Relaxed point defects in BaCdAl4O8 (P-31m)

Each is one defect in a periodic cell, named by the atoms that it adds and removes. Nearby atoms may have rearranged, and its site needn't be the most stable one. Unless it was free, the lattice is the bulk crystal's, which may come from another functional.

One interstitial Cd atom (Al32Ba8Cd9O64, charge +2), loosely relaxed in r2SCAN:
113
Lattice="-5.2252 -9.0504 0 -10.4505 0 0 0 0 -14.7909" pbc="T T T"
Al -13.144 -7.416 -13.216
Al -7.769 -7.428 -13.183
Al -2.527 -1.523 -13.207
Al -10.437 -5.953 -13.114
Al -5.244 -5.945 -13.075
Al -10.436 -2.988 -13.08
Al -7.868 -1.503 -13.139
Al -5.219 -2.946 -13.046
O -8.493 -9.002 -12.844
O -11.441 -7.347 -12.708
O -6.122 -7.397 -12.567
O -8.763 -6.109 -12.583
O -3.548 -6.026 -12.601
O -11.225 -4.477 -12.563
O -8.754 -2.897 -12.571
O -11.332 -1.541 -12.59
O -6.18 -1.525 -12.56
O -13.73 -8.976 -12.537
O -6 -4.445 -12.544
O -3.541 -2.779 -12.503
Cd -11.777 -8.816 -11.245
Cd -5.242 -9.049 -11.098
Cd -7.853 -4.522 -11.099
Cd -2.628 -4.521 -11.098
Cd -3.948 -0.23 -10.952
O -12.167 -6.267 -9.694
O -9.705 -4.6 -9.654
O -1.976 -0.069 -9.668
O -9.529 -7.517 -9.637
O -4.373 -7.506 -9.604
O -6.951 -6.15 -9.628
O -4.481 -4.57 -9.633
O -12.156 -3.019 -9.596
O -6.944 -2.938 -9.612
O -9.583 -1.649 -9.626
O -4.267 -1.7 -9.49
O -7.211 -0.045 -9.342
Al -10.488 -6.097 -9.151
Al -7.839 -7.545 -9.066
Al -5.27 -6.058 -9.115
Al -10.461 -3.102 -9.119
Al -5.269 -3.095 -9.083
Al -13.178 -7.522 -8.986
Al -7.937 -1.62 -9.009
Al -2.563 -1.627 -8.989
O -7.847 -7.61 -7.352
O -10.493 -6.124 -7.407
O -5.271 -6.046 -7.368
O -10.444 -3.082 -7.372
O -13.168 -7.485 -7.281
Ba -7.873 -4.57 -7.317
Ba -2.652 -4.563 -7.311
O -5.252 -3.054 -7.345
O -7.923 -1.597 -7.29
O -2.554 -1.547 -7.292
Ba -5.259 -0.058 -7.303
Ba -10.456 -0.045 -7.284
Al -7.858 -7.575 -5.598
Al -10.481 -6.074 -5.645
Al -5.257 -6.054 -5.608
Al -10.468 -3.061 -5.612
Al -5.254 -3.045 -5.59
Al -13.106 -7.55 -5.539
Al -7.872 -1.551 -5.546
Al -2.613 -1.542 -5.547
O -8.79 -6.152 -5.159
O -11.256 -4.57 -5.167
O -11.399 -7.483 -5.125
O -6.168 -7.483 -5.135
O -3.58 -6.129 -5.075
O -6.03 -4.55 -5.122
O -8.794 -2.972 -5.079
O -3.564 -2.952 -5.107
O -11.37 -1.639 -5.096
O -6.171 -1.622 -5.105
O -8.624 -0.026 -5.087
O -3.395 -0.031 -5.103
Cd -10.465 -9.048 -3.702
Cd -5.241 -9.048 -3.704
Cd -7.853 -4.525 -3.701
Cd -2.628 -4.522 -3.702
O -12.31 -9.015 -2.306
O -7.08 -9.019 -2.315
O -9.534 -7.424 -2.3
O -4.337 -7.407 -2.309
O -12.14 -6.094 -2.301
O -6.91 -6.077 -2.324
O -9.674 -4.496 -2.282
O -12.124 -2.915 -2.329
O -6.914 -2.895 -2.251
O -9.539 -1.563 -2.272
O -4.306 -1.563 -2.282
O -4.449 -4.475 -2.239
Al -13.091 -7.503 -1.865
Al -7.834 -7.495 -1.857
Al -2.601 -1.496 -1.865
Al -10.45 -6 -1.816
Al -5.236 -5.984 -1.791
Al -10.447 -2.993 -1.796
Al -5.225 -2.971 -1.762
Al -7.846 -1.471 -1.814
Ba -10.444 -8.992 -0.104
Ba -5.248 -9.003 -0.114
O -13.152 -7.497 -0.121
O -7.784 -7.45 -0.112
O -10.456 -5.993 -0.06
Ba -7.834 -4.474 -0.091
Ba -2.604 -4.48 -0.097
O -2.539 -1.558 -0.123
O -7.858 -1.436 -0.06
O -5.263 -5.963 -0.031
O -10.437 -2.999 -0.036
O -5.215 -2.922 0.001

One interstitial Cd atom (Al32Ba8Cd9O64, charge +1, atomic moments summing to 0.7 μB), loosely relaxed in r2SCAN:
113
Lattice="-5.2252 -9.0504 0 -10.4505 0 0 0 0 -14.7909" pbc="T T T"
Al -13.167 -7.471 -13.186
Al -7.779 -7.468 -13.186
Al -7.941 -1.569 -13.186
Al -2.555 -1.573 -13.188
Al -10.464 -6.005 -13.099
Al -5.254 -6 -13.09
Al -10.479 -3.04 -13.089
Al -5.238 -3.034 -13.099
O -8.446 -9.045 -12.858
O -11.491 -7.363 -12.718
O -6.264 -1.675 -12.719
O -6.126 -7.445 -12.583
O -8.778 -6.152 -12.575
O -3.575 -6.073 -12.593
O -11.256 -4.523 -12.568
O -6.031 -4.516 -12.569
O -8.8 -2.968 -12.592
O -3.553 -2.888 -12.574
O -11.352 -1.595 -12.584
O -13.769 -9.045 -12.549
Cd -11.714 -9.044 -11.293
Cd -5.24 -9.048 -11.098
Cd -7.853 -4.523 -11.099
Cd -2.628 -4.523 -11.098
Cd -3.992 -0.002 -10.904
O -4.354 -7.451 -9.613
O -12.152 -6.158 -9.623
O -6.907 -6.078 -9.604
O -9.675 -4.529 -9.628
O -4.45 -4.523 -9.629
O -12.132 -2.973 -9.603
O -6.927 -2.895 -9.622
O -9.579 -1.601 -9.614
O -1.937 -0.001 -9.648
O -9.441 -7.371 -9.478
O -4.215 -1.683 -9.478
O -7.26 -0.001 -9.34
Al -10.468 -6.012 -9.097
Al -5.227 -6.006 -9.107
Al -10.452 -3.045 -9.107
Al -5.242 -3.041 -9.097
Al -13.151 -7.474 -9.01
Al -7.765 -7.477 -9.01
Al -7.926 -1.578 -9.011
Al -2.539 -1.575 -9.009
Ba -10.465 -9.048 -7.358
O -10.489 -6.023 -7.353
O -5.22 -6.012 -7.357
O -10.444 -3.039 -7.357
O -5.261 -3.027 -7.353
O -7.741 -7.558 -7.301
O -13.133 -7.45 -7.289
Ba -7.852 -4.533 -7.315
Ba -2.627 -4.519 -7.316
O -7.911 -1.603 -7.289
O -2.522 -1.493 -7.3
Ba -10.427 0 -7.301
Al -13.082 -7.522 -5.551
Al -7.825 -7.543 -5.562
Al -10.466 -6.034 -5.605
Al -5.232 -6.022 -5.601
Al -10.458 -3.028 -5.601
Al -5.241 -3.016 -5.605
Al -7.857 -1.528 -5.552
Al -2.601 -1.506 -5.561
O -8.604 -9.049 -5.096
O -11.382 -7.454 -5.109
O -6.136 -7.443 -5.09
O -8.776 -6.132 -5.122
O -3.557 -6.108 -5.071
O -11.236 -4.53 -5.12
O -6.011 -4.52 -5.12
O -8.783 -2.941 -5.07
O -3.551 -2.917 -5.122
O -11.362 -1.605 -5.092
O -6.157 -1.595 -5.112
O -8.604 0 -5.098
Cd -10.466 -9.048 -3.703
Cd -5.24 -9.048 -3.702
Cd -7.853 -4.523 -3.703
Cd -2.628 -4.523 -3.703
O -12.326 -9.047 -2.309
O -7.102 -9.046 -2.308
O -9.55 -7.451 -2.296
O -4.343 -7.44 -2.313
O -12.155 -6.129 -2.284
O -6.923 -6.106 -2.336
O -9.695 -4.526 -2.287
O -4.469 -4.516 -2.287
O -6.93 -2.914 -2.284
O -1.699 -2.938 -2.336
O -9.569 -1.603 -2.315
O -4.325 -1.592 -2.297
Al -7.85 -7.518 -1.855
Al -2.625 -1.524 -1.856
Al -13.105 -7.54 -1.844
Al -10.465 -6.03 -1.801
Al -5.248 -6.018 -1.806
Al -10.474 -3.024 -1.805
Al -5.24 -3.012 -1.802
Al -7.88 -1.503 -1.843
Ba -5.279 -9.046 -0.104
O -13.184 -7.552 -0.105
O -7.795 -7.443 -0.118
O -10.445 -6.019 -0.053
Ba -7.855 -4.513 -0.09
Ba -2.631 -4.527 -0.09
O -5.218 -3.021 -0.053
O -2.573 -1.596 -0.119
O -7.965 -1.488 -0.104
Ba -10.468 -9.046 -0.048
O -5.262 -6.006 -0.049
O -10.487 -3.034 -0.049

One interstitial Al atom (Al33Ba8Cd8O64, charge +3), loosely relaxed in r2SCAN:
113
Lattice="-5.2252 -9.0504 0 -10.4505 0 0 0 0 -14.7909" pbc="T T T"
O -10.559 -6.169 -14.74
O -5.327 -2.866 -14.738
Al -7.794 -7.483 -13.163
Al -13.179 -7.429 -13.178
Al -7.954 -1.604 -13.174
Al -2.568 -1.55 -13.165
Al -5.271 -5.957 -13.058
Al -10.495 -3.078 -13.059
Al -10.495 -6.092 -12.997
Al -5.267 -2.944 -12.995
O -8.545 -9.041 -12.789
O -6.133 -7.433 -12.57
O -3.575 -6.056 -12.575
O -8.8 -2.978 -12.573
O -11.357 -1.6 -12.574
O -8.813 -6.212 -12.507
O -11.267 -4.581 -12.529
O -6.041 -4.453 -12.529
O -3.588 -2.815 -12.497
O -13.638 -9.041 -12.438
O -11.499 -7.562 -12.427
O -6.272 -1.472 -12.426
Al -12.056 -9.042 -11.562
Cd -5.344 -9.048 -11.058
Cd -7.856 -4.559 -11.069
Cd -2.631 -4.489 -11.067
Cd -4.095 -0.013 -10.89
O -7.124 0 -9.841
O -14.762 -7.481 -9.672
O -12.13 -6.154 -9.678
O -6.903 -2.899 -9.678
O -9.536 -1.574 -9.676
O -2.009 -0.004 -9.677
O -6.894 -6.117 -9.62
O -9.67 -4.522 -9.647
O -4.447 -4.536 -9.646
O -12.117 -2.939 -9.618
O -9.496 -7.411 -9.549
O -4.269 -1.648 -9.539
Al -13.091 -7.508 -9.127
Al -10.467 -5.997 -9.109
Al -5.203 -6.041 -9.132
Al -5.242 -3.06 -9.105
Al -10.424 -3.015 -9.133
Al -7.866 -1.545 -9.13
Al -7.799 -7.48 -9.022
Al -2.57 -1.577 -9.018
O -13.012 -7.6 -7.412
O -5.178 -6.078 -7.387
O -10.454 -6.006 -7.372
O -5.228 -3.053 -7.369
O -10.393 -2.977 -7.388
O -7.786 -1.448 -7.415
O -7.795 -7.55 -7.315
Ba -13.058 -4.524 -7.331
Ba -7.832 -4.533 -7.331
O -2.565 -1.509 -7.312
Ba -10.432 -0.002 -7.317
Ba -5.189 -0.002 -7.305
Al -13.042 -7.55 -5.646
Al -7.819 -7.542 -5.562
Al -10.444 -6.023 -5.614
Al -5.208 -6.043 -5.625
Al -10.43 -3.01 -5.627
Al -5.219 -3.031 -5.611
Al -7.816 -1.501 -5.649
Al -2.592 -1.513 -5.559
O -13.958 -6.128 -5.16
O -8.73 -2.924 -5.16
O -8.599 -0.001 -5.16
O -11.36 -7.455 -5.147
O -6.123 -7.457 -5.114
O -8.756 -6.12 -5.119
O -11.209 -4.511 -5.139
O -5.984 -4.542 -5.134
O -3.531 -2.933 -5.115
O -11.346 -1.597 -5.112
O -6.134 -1.597 -5.148
O -3.372 -0.002 -5.095
Cd -15.664 -9.048 -3.716
Cd -10.474 -9.049 -3.716
Cd -7.85 -4.509 -3.71
Cd -2.624 -4.537 -3.71
O -12.339 -9.045 -2.296
O -7.093 -9.045 -2.297
O -9.565 -7.462 -2.254
O -4.354 -7.425 -2.273
O -6.934 -6.093 -2.306
O -1.709 -2.947 -2.304
O -9.58 -1.613 -2.271
O -4.34 -1.578 -2.253
O -12.175 -6.111 -2.239
O -9.696 -4.563 -2.201
O -4.47 -4.477 -2.198
O -6.95 -2.929 -2.236
Al -13.112 -7.536 -1.828
Al -7.853 -7.519 -1.849
Al -5.258 -5.994 -1.778
Al -10.483 -3.045 -1.779
Al -7.886 -1.503 -1.826
Al -2.627 -1.519 -1.85
Al -10.492 -6.058 -1.729
Al -5.266 -2.981 -1.727
Ba -10.435 -9.039 -0.134
Ba -5.316 -9.04 -0.13
O -13.153 -7.577 -0.065
O -7.806 -7.475 -0.093
Ba -7.87 -4.549 -0.082
Ba -2.643 -4.492 -0.079
O -2.582 -1.566 -0.093
O -7.928 -1.461 -0.062
O -5.277 -5.961 -0.013
O -10.498 -3.077 -0.014

One interstitial Al atom (Al33Ba8Cd8O64, charge +2, atomic moments summing to 0.6 μB), loosely relaxed in r2SCAN:
113
Lattice="-5.2252 -9.0504 0 -10.4505 0 0 0 0 -14.7909" pbc="T T T"
O -10.54 -6.15 -14.768
O -5.309 -2.893 -14.768
Al -7.78 -7.485 -13.157
Al -13.188 -7.445 -13.164
Al -7.964 -1.598 -13.163
Al -2.555 -1.557 -13.157
Al -5.265 -5.958 -13.072
Al -10.491 -3.085 -13.072
Al -10.499 -6.084 -13.02
Al -5.272 -2.958 -13.02
O -8.452 -9.046 -12.775
O -6.111 -7.432 -12.58
O -3.579 -6.052 -12.582
O -8.806 -2.991 -12.581
O -11.337 -1.61 -12.582
O -11.526 -7.498 -12.506
O -8.806 -6.194 -12.536
O -11.271 -4.575 -12.542
O -6.046 -4.468 -12.544
O -3.581 -2.847 -12.533
O -6.302 -1.545 -12.507
O -13.581 -9.046 -12.401
Al -11.881 -9.047 -11.538
Cd -5.32 -9.048 -11.065
Cd -7.859 -4.554 -11.074
Cd -2.634 -4.492 -11.073
Cd -4.197 -0.001 -10.887
O -7.225 0.001 -9.832
O -4.336 -7.47 -9.655
O -12.135 -6.148 -9.663
O -6.909 -2.901 -9.661
O -9.561 -1.58 -9.657
O -1.985 0 -9.668
O -6.892 -6.098 -9.61
O -9.669 -4.514 -9.634
O -4.445 -4.536 -9.635
O -12.116 -2.952 -9.608
O -9.459 -7.363 -9.488
O -4.233 -1.686 -9.486
Al -13.107 -7.512 -9.136
Al -10.466 -5.991 -9.096
Al -5.208 -6.03 -9.118
Al -5.24 -3.058 -9.096
Al -10.432 -3.019 -9.118
Al -7.882 -1.536 -9.137
Al -7.781 -7.48 -9.021
Al -2.555 -1.569 -9.02
O -13.023 -7.59 -7.411
O -5.181 -6.066 -7.372
O -10.483 -5.979 -7.355
O -5.255 -3.071 -7.355
O -10.401 -2.983 -7.372
O -7.8 -1.458 -7.412
Ba -15.66 -9.049 -7.317
Ba -10.415 -9.049 -7.35
O -7.758 -7.548 -7.305
Ba -7.837 -4.53 -7.333
Ba -2.613 -4.519 -7.333
O -2.533 -1.501 -7.305
Al -13.045 -7.547 -5.65
Al -7.82 -1.501 -5.651
Al -7.815 -7.54 -5.559
Al -10.451 -6.018 -5.605
Al -5.21 -6.039 -5.615
Al -10.435 -3.009 -5.615
Al -5.225 -3.029 -5.605
Al -2.589 -1.508 -5.559
O -13.821 -9.049 -5.157
O -13.959 -6.127 -5.153
O -8.733 -2.921 -5.152
O -8.599 -9.049 -5.097
O -11.364 -7.455 -5.144
O -6.122 -7.451 -5.094
O -8.762 -6.123 -5.117
O -11.209 -4.508 -5.114
O -5.983 -4.539 -5.113
O -3.536 -2.924 -5.115
O -11.347 -1.596 -5.095
O -6.138 -1.592 -5.146
Cd -15.663 -9.048 -3.713
Cd -10.478 -9.048 -3.714
Cd -7.853 -4.508 -3.71
Cd -2.628 -4.537 -3.71
O -12.338 -9.048 -2.285
O -7.097 -9.047 -2.293
O -9.563 -7.465 -2.262
O -4.356 -7.426 -2.286
O -6.935 -6.097 -2.317
O -1.71 -2.947 -2.316
O -9.581 -1.618 -2.286
O -4.338 -1.578 -2.263
O -12.176 -6.122 -2.247
O -9.699 -4.561 -2.228
O -4.473 -4.483 -2.228
O -6.95 -2.922 -2.245
Al -13.118 -7.541 -1.819
Al -7.853 -7.518 -1.846
Al -5.26 -5.996 -1.788
Al -10.486 -3.047 -1.788
Al -7.893 -1.503 -1.818
Al -2.628 -1.525 -1.846
Al -10.489 -6.057 -1.745
Al -5.263 -2.986 -1.745
Ba -10.422 -9.046 -0.094
Ba -5.321 -9.046 -0.122
O -13.192 -7.576 -0.064
O -7.802 -7.46 -0.095
Ba -7.873 -4.544 -0.076
Ba -2.648 -4.498 -0.077
O -2.579 -1.582 -0.095
O -7.971 -1.467 -0.063
O -5.276 -5.957 -0.028
O -10.5 -3.087 -0.028

O in place of one Ba atom (Al32Ba7Cd8O65, charge -2), loosely relaxed in r2SCAN:
112
Lattice="-5.2252 -9.0504 0 -10.4505 0 0 0 0 -14.7909" pbc="T T T"
Ba -10.448 -9.046 -14.788
O -12.923 -7.426 -14.769
O -10.401 -6.037 -14.762
O -5.208 -5.85 -14.764
Ba -13.055 -4.515 -14.78
Ba -7.838 -4.522 -14.776
O -5.253 -2.972 -14.761
Al -7.805 -7.551 -13.06
Al -10.453 -2.997 -13.062
Al -7.865 -1.484 -13.06
Al -2.596 -1.5 -13.06
Al -13.071 -7.539 -13.041
Al -10.437 -6.034 -13.02
Al -5.224 -6.036 -13.037
Al -5.235 -3.004 -13.019
O -13.758 -9.036 -12.46
O -8.598 -9.047 -12.546
O -11.372 -7.437 -12.504
O -6.174 -7.381 -12.457
O -8.752 -6.14 -12.511
O -3.535 -6.119 -12.52
O -11.202 -4.524 -12.519
O -5.983 -4.514 -12.498
O -8.765 -2.917 -12.545
O -3.546 -2.911 -12.516
O -0.963 -1.666 -12.463
O -6.169 -1.596 -12.513
Cd -0.004 -0.006 -11.23
Cd -7.84 -4.542 -11.122
Cd -2.612 -4.523 -11.119
Cd -5.241 -0.009 -11.121
O -9.545 -7.484 -9.627
O -4.321 -7.487 -9.628
O -12.158 -6.142 -9.623
O -6.938 -6.134 -9.614
O -9.69 -4.555 -9.635
O -4.464 -4.551 -9.621
O -12.16 -2.963 -9.626
O -6.932 -2.959 -9.626
O -9.545 -1.615 -9.641
O -4.324 -1.619 -9.634
O -7.067 -0.025 -9.614
O -1.851 -0.025 -9.64
Al -7.849 -7.569 -9.15
Al -10.462 -3.04 -9.161
Al -7.855 -1.532 -9.151
Al -2.627 -1.531 -9.161
Al -13.079 -7.569 -9.147
Al -10.464 -6.06 -9.142
Al -5.24 -6.062 -9.146
Al -5.24 -3.042 -9.141
O -13.076 -7.579 -7.39
O -7.847 -7.572 -7.393
O -10.463 -6.066 -7.385
O -5.251 -6.066 -7.389
Ba -13.078 -4.553 -7.399
Ba -7.849 -4.557 -7.398
O -10.464 -3.052 -7.405
O -5.246 -3.043 -7.384
O -7.858 -1.531 -7.393
O -2.636 -1.542 -7.404
Ba -5.244 -0.026 -7.398
Ba -0.016 -0.026 -7.399
Al -10.462 -3.054 -5.651
Al -13.087 -7.569 -5.63
Al -7.844 -7.574 -5.636
Al -10.463 -6.066 -5.628
Al -5.236 -6.069 -5.629
Al -5.245 -3.044 -5.627
Al -7.861 -1.531 -5.636
Al -2.637 -1.538 -5.65
O -3.521 -6.099 -5.209
O -8.766 -2.973 -5.18
O -11.395 -1.639 -5.174
O -3.414 -0.029 -5.178
O -11.391 -7.487 -5.143
O -6.15 -7.5 -5.148
O -8.767 -6.15 -5.149
O -11.235 -4.555 -5.149
O -6.012 -4.558 -5.142
O -3.551 -2.958 -5.148
O -6.167 -1.618 -5.148
O -8.645 -0.027 -5.15
Cd -2.627 -4.552 -3.636
Cd -7.846 -4.527 -3.648
Cd -10.526 -0.134 -3.62
Cd -5.223 -0.008 -3.649
O -14.499 -7.03 -2.877
O -9.492 -1.714 -2.373
O -1.958 -0.028 -2.367
O -12.338 -9.041 -2.258
O -6.887 -6.153 -2.256
O -1.691 -2.928 -2.253
O -4.319 -1.606 -2.252
O -9.514 -7.454 -2.247
O -12.113 -6.123 -2.214
O -9.68 -4.544 -2.25
O -4.471 -4.506 -2.208
O -6.92 -2.915 -2.245
O -4.571 -7.896 -1.672
Al -7.805 -7.574 -1.732
Al -13.093 -7.546 -1.707
Al -5.214 -6.065 -1.702
Al -10.431 -6.046 -1.713
Al -10.452 -3.021 -1.734
Al -5.242 -3.007 -1.712
Al -7.881 -1.497 -1.733
Al -2.615 -1.511 -1.731
O -7.894 -7.49 -0.001
O -10.456 -3.131 -0.002
O -2.712 -1.572 0
O -7.768 -1.53 -0.002

O in place of one Ba atom (Al32Ba7Cd8O65, charge -4), loosely relaxed in r2SCAN:
112
Lattice="-5.2252 -9.0504 0 -10.4505 0 0 0 0 -14.7909" pbc="T T T"
Ba -13.094 -4.586 -14.774
O -7.915 -7.456 -14.742
Ba -7.818 -4.575 -14.744
O -7.724 -1.531 -14.742
Ba -5.283 -0.002 -14.747
O -4.633 -8.026 -13.513
Al -13.347 -7.677 -13.155
Al -5.2 -6.348 -13.153
Al -10.579 -6.037 -13.095
Al -5.164 -3.131 -13.095
Al -10.447 -2.997 -13.084
Al -2.597 -1.497 -13.083
Al -7.93 -7.517 -12.983
Al -7.769 -1.574 -12.984
O -11.469 -7.459 -12.624
O -3.471 -6.012 -12.584
O -5.951 -4.613 -12.625
O -11.253 -4.498 -12.581
O -8.754 -2.98 -12.557
O -3.495 -2.945 -12.581
O -3.43 -0.023 -12.557
O -8.93 -6.121 -12.535
O -6.061 -1.744 -12.537
O -0.973 -1.685 -12.464
O -6.5 -7.114 -12.111
O -8.139 -0.134 -12.112
Cd -5.168 -8.95 -11.531
Cd -10.641 -9.031 -11.218
Cd -7.727 -4.68 -11.219
Cd -2.626 -4.549 -11.175
O -9.532 -7.472 -9.65
O -4.301 -7.452 -9.637
O -12.136 -6.128 -9.628
O -9.669 -4.532 -9.648
O -4.463 -4.525 -9.626
O -1.713 -2.967 -9.622
O -6.929 -2.942 -9.65
O -9.54 -1.595 -9.628
O -4.315 -1.591 -9.65
O -1.834 -0.01 -9.628
O -6.952 -6.072 -9.514
O -7.008 -0.007 -9.514
Al -7.836 -7.559 -9.174
Al -13.066 -7.549 -9.162
Al -10.438 -6.04 -9.178
Al -5.229 -6.041 -9.162
Al -10.453 -3.021 -9.188
Al -5.236 -3.01 -9.178
Al -7.853 -1.516 -9.175
Al -2.615 -1.513 -9.188
Ba -10.456 -0.011 -7.471
O -7.85 -7.578 -7.4
O -13.073 -7.53 -7.397
O -10.44 -6.049 -7.413
O -5.211 -6.04 -7.397
Ba -7.849 -4.522 -7.425
Ba -2.616 -4.532 -7.43
O -10.462 -3.038 -7.417
O -5.241 -3.016 -7.413
O -7.862 -1.54 -7.4
O -2.625 -1.53 -7.417
Ba -5.217 -0.009 -7.427
Al -10.453 -6.047 -5.662
Al -10.458 -3.023 -5.665
Al -5.235 -3.026 -5.661
Al -2.613 -1.518 -5.665
Al -7.835 -7.559 -5.648
Al -13.073 -7.549 -5.647
Al -5.226 -6.047 -5.647
Al -7.853 -1.515 -5.649
O -11.372 -7.47 -5.173
O -6.146 -7.467 -5.162
O -8.764 -6.136 -5.166
O -3.529 -6.113 -5.178
O -11.227 -4.536 -5.184
O -6.008 -4.534 -5.174
O -8.766 -2.948 -5.175
O -3.54 -2.94 -5.184
O -6.156 -1.607 -5.166
O -0.924 -1.602 -5.174
O -8.618 -0.006 -5.164
O -3.395 -0.016 -5.175
Cd -7.846 -4.521 -3.657
Cd -2.617 -4.532 -3.674
Cd -5.216 -0.005 -3.656
Cd -0.004 -0.007 -3.56
O -4.257 -7.375 -2.371
O -12.118 -6.157 -2.363
O -4.498 -4.523 -2.361
O -7.151 -9.049 -2.331
O -6.927 -6.163 -2.287
O -9.713 -4.526 -2.319
O -1.681 -2.914 -2.284
O -9.485 -1.667 -2.334
O -4.288 -1.626 -2.318
O -7.098 -0.03 -2.289
O -9.52 -7.46 -2.243
O -6.926 -2.924 -2.244
Al -13.069 -7.556 -1.774
Al -10.458 -6.035 -1.777
Al -5.233 -6.046 -1.773
Al -5.225 -3.024 -1.777
Al -7.822 -7.567 -1.685
Al -10.449 -3.003 -1.744
Al -7.868 -1.507 -1.685
Al -2.601 -1.502 -1.744
O -12.829 -7.467 -0.076
O -5.279 -5.795 -0.075
O -10.45 -5.971 -0.049
O -10.432 -3.106 -0.026
O -5.172 -2.987 -0.049
O -2.704 -1.538 -0.025

O in place of one Ba atom (Al32Ba7Cd8O65, charge -1, atomic moments summing to 0.9 μB), loosely relaxed in r2SCAN:
112
Lattice="-5.2252 -9.0504 0 -10.4505 0 0 0 0 -14.7909" pbc="T T T"
O -12.866 -7.392 -14.754
O -10.473 -6.109 -14.773
O -5.225 -5.806 -14.755
Ba -7.849 -4.495 -14.774
Ba -2.596 -4.461 -14.766
O -5.227 -3.052 -14.771
Ba -5.189 -0.014 -14.776
Al -7.805 -7.534 -13.067
Al -10.448 -2.988 -13.057
Al -7.856 -1.475 -13.068
Al -2.589 -1.485 -13.053
Al -13.056 -7.526 -12.997
Al -10.446 -6.034 -13.008
Al -5.229 -6.016 -13.004
Al -5.225 -3.004 -13.01
O -8.595 -9.03 -12.559
O -8.756 -2.907 -12.557
O -13.766 -9.027 -12.487
O -11.366 -7.437 -12.481
O -6.171 -7.378 -12.475
O -8.753 -6.115 -12.546
O -3.534 -6.105 -12.534
O -11.204 -4.519 -12.534
O -5.987 -4.5 -12.487
O -3.537 -2.9 -12.521
O -0.954 -1.651 -12.473
O -6.152 -1.582 -12.545
Cd -0.007 -0.005 -11.211
Cd -7.85 -4.534 -11.106
Cd -2.607 -4.51 -11.105
Cd -5.23 -0.016 -11.105
O -9.545 -1.617 -9.651
O -1.856 -0.024 -9.651
O -9.543 -7.48 -9.638
O -4.321 -7.483 -9.64
O -12.161 -6.142 -9.63
O -6.936 -6.132 -9.62
O -9.697 -4.555 -9.648
O -4.465 -4.552 -9.629
O -6.932 -2.952 -9.637
O -1.711 -2.963 -9.632
O -4.323 -1.623 -9.646
O -7.071 -0.022 -9.62
Al -7.848 -7.567 -9.154
Al -10.464 -3.04 -9.165
Al -7.857 -1.53 -9.152
Al -2.628 -1.532 -9.165
Al -13.082 -7.568 -9.143
Al -10.467 -6.06 -9.146
Al -5.24 -6.062 -9.144
Al -5.242 -3.044 -9.145
O -13.084 -7.567 -7.385
O -7.847 -7.57 -7.397
O -10.464 -6.071 -7.391
O -5.237 -6.066 -7.385
Ba -7.854 -4.559 -7.398
Ba -2.632 -4.557 -7.396
O -10.463 -3.059 -7.411
O -5.251 -3.044 -7.39
O -7.86 -1.532 -7.396
O -2.643 -1.543 -7.411
Ba -5.247 -0.031 -7.397
Ba -0.02 -0.032 -7.414
Al -10.465 -3.063 -5.661
Al -2.644 -1.545 -5.661
Al -13.09 -7.58 -5.629
Al -7.851 -7.579 -5.642
Al -10.466 -6.075 -5.636
Al -5.245 -6.077 -5.629
Al -5.253 -3.051 -5.636
Al -7.864 -1.539 -5.641
O -11.237 -4.564 -5.15
O -8.775 -2.976 -5.173
O -3.559 -2.963 -5.151
O -0.954 -1.653 -5.178
O -3.414 -0.036 -5.175
O -11.394 -7.493 -5.142
O -6.16 -7.508 -5.146
O -8.774 -6.158 -5.145
O -3.547 -6.143 -5.146
O -6.017 -4.563 -5.143
O -6.172 -1.627 -5.143
O -8.646 -0.038 -5.145
Cd -7.853 -4.531 -3.674
Cd -2.619 -4.535 -3.673
Cd -10.532 -0.147 -3.668
Cd -5.219 -0.022 -3.676
O -14.579 -7.156 -2.78
O -9.495 -1.687 -2.359
O -1.928 -0.017 -2.357
O -9.518 -7.461 -2.256
O -6.888 -6.146 -2.257
O -12.319 -9.04 -2.243
O -12.131 -6.121 -2.232
O -9.679 -4.545 -2.233
O -4.456 -4.525 -2.227
O -12.139 -2.928 -2.242
O -6.918 -2.926 -2.244
O -4.312 -1.608 -2.24
Al -7.809 -7.565 -1.751
Al -13.052 -7.546 -1.712
Al -10.441 -6.052 -1.748
Al -5.234 -6.036 -1.705
Al -10.448 -3.012 -1.734
Al -5.234 -3.02 -1.741
Al -7.869 -1.499 -1.743
Al -2.603 -1.502 -1.736
O -14.971 -7.859 -1.458
O -7.903 -7.454 -0.015
O -10.446 -3.15 0
O -2.723 -1.558 0.001
O -7.739 -1.528 -0.011
